Relaxed structures: P4/mbm Mo3B2(100) on Fm-3m Li2Te(110)

6 cells of Mo3B2(100) on 4 of Li2Te(110), with [001] along [001]; the film is strained by +3.2% and +1.7% in the plane and −1.3% along its normal. The learned potential PET-MAD placed the film on the substrate, for up to three pairs of terminations. DFT then relaxed up to 6 Å on each side of the interface, with the rest of the substrate held and the rest of the film rigid, and the same atoms of each slab alone.

The strained slab of P4/mbm Mo3B2(100) alone (48 B and 72 Mo atoms), relaxed in r2SCAN+rVV10:
120
Lattice="0 6.484 0 -18.3396 0 0 0 0 24" pbc="T T F"
B -15.935 0.732 6.555
B -9.822 0.732 6.555
B -3.709 0.732 6.555
B -15.935 3.974 6.555
B -9.822 3.974 6.555
B -3.709 3.974 6.555
Mo -17.505 2.353 6.903
Mo -11.392 2.353 6.903
Mo -5.279 2.353 6.903
Mo -17.505 5.595 6.903
Mo -11.392 5.595 6.903
Mo -5.279 5.595 6.903
Mo -14.571 2.353 7.577
Mo -8.457 2.353 7.577
Mo -2.344 2.353 7.577
Mo -14.571 5.595 7.577
Mo -8.457 5.595 7.577
Mo -2.344 5.595 7.577
B -12.848 0.732 7.892
B -6.735 0.732 7.892
B -0.622 0.732 7.892
B -12.848 3.974 7.892
B -6.735 3.974 7.892
B -0.622 3.974 7.892
Mo -16.59 0.732 8.696
Mo -10.477 0.732 8.696
Mo -4.364 0.732 8.696
Mo -16.59 3.974 8.696
Mo -10.477 3.974 8.696
Mo -4.364 3.974 8.696
B -14.192 0.732 9.238
B -8.079 0.732 9.238
B -1.966 0.732 9.238
B -14.192 3.974 9.238
B -8.079 3.974 9.238
B -1.966 3.974 9.238
Mo -12.489 2.353 9.699
Mo -6.376 2.353 9.699
Mo -0.263 2.353 9.699
Mo -12.489 5.595 9.699
Mo -6.376 5.595 9.699
Mo -0.263 5.595 9.699
Mo -15.476 2.352 10.608
Mo -9.363 2.352 10.608
Mo -3.25 2.352 10.608
Mo -15.476 5.594 10.608
Mo -9.363 5.594 10.608
Mo -3.25 5.594 10.608
B -17.27 0.732 10.939
B -11.157 0.732 10.939
B -5.044 0.732 10.939
B -17.27 3.974 10.939
B -11.157 3.974 10.939
B -5.044 3.974 10.939
Mo -13.524 0.732 11.614
Mo -7.411 0.732 11.614
Mo -1.298 0.732 11.614
Mo -13.524 3.974 11.614
Mo -7.411 3.974 11.614
Mo -1.298 3.974 11.614
B -15.896 0.731 12.284
B -9.783 0.731 12.284
B -3.67 0.731 12.284
B -15.896 3.973 12.284
B -9.783 3.973 12.284
B -3.67 3.973 12.284
Mo -17.636 2.352 12.632
Mo -11.523 2.352 12.632
Mo -5.41 2.352 12.632
Mo -17.636 5.595 12.632
Mo -11.523 5.595 12.632
Mo -5.41 5.595 12.632
Mo -14.563 2.353 13.547
Mo -8.45 2.353 13.547
Mo -2.337 2.353 13.547
Mo -14.563 5.595 13.547
Mo -8.45 5.595 13.547
Mo -2.337 5.595 13.547
B -12.849 0.731 13.882
B -6.736 0.731 13.882
B -0.623 0.731 13.882
B -12.849 3.973 13.882
B -6.736 3.973 13.882
B -0.623 3.973 13.882
Mo -16.587 0.731 14.569
Mo -10.474 0.731 14.569
Mo -4.361 0.731 14.569
Mo -16.587 3.974 14.569
Mo -10.474 3.974 14.569
Mo -4.361 3.974 14.569
B -14.266 0.729 15.279
B -8.153 0.729 15.279
B -2.039 0.729 15.279
B -14.266 3.971 15.279
B -8.153 3.971 15.279
B -2.039 3.971 15.279
Mo -12.537 2.349 15.638
Mo -6.424 2.349 15.638
Mo -0.311 2.349 15.638
Mo -12.537 5.591 15.638
Mo -6.424 5.591 15.638
Mo -0.311 5.591 15.638
Mo -15.575 2.35 16.398
Mo -9.461 2.35 16.398
Mo -3.348 2.35 16.398
Mo -15.575 5.592 16.398
Mo -9.461 5.592 16.398
Mo -3.348 5.592 16.398
B -17.358 0.726 16.763
B -11.245 0.726 16.763
B -5.132 0.726 16.763
B -17.358 3.968 16.763
B -11.245 3.968 16.763
B -5.132 3.968 16.763
Mo -13.387 0.736 17.427
Mo -7.274 0.736 17.427
Mo -1.16 0.736 17.427
Mo -13.387 3.978 17.427
Mo -7.274 3.978 17.427
Mo -1.16 3.978 17.427
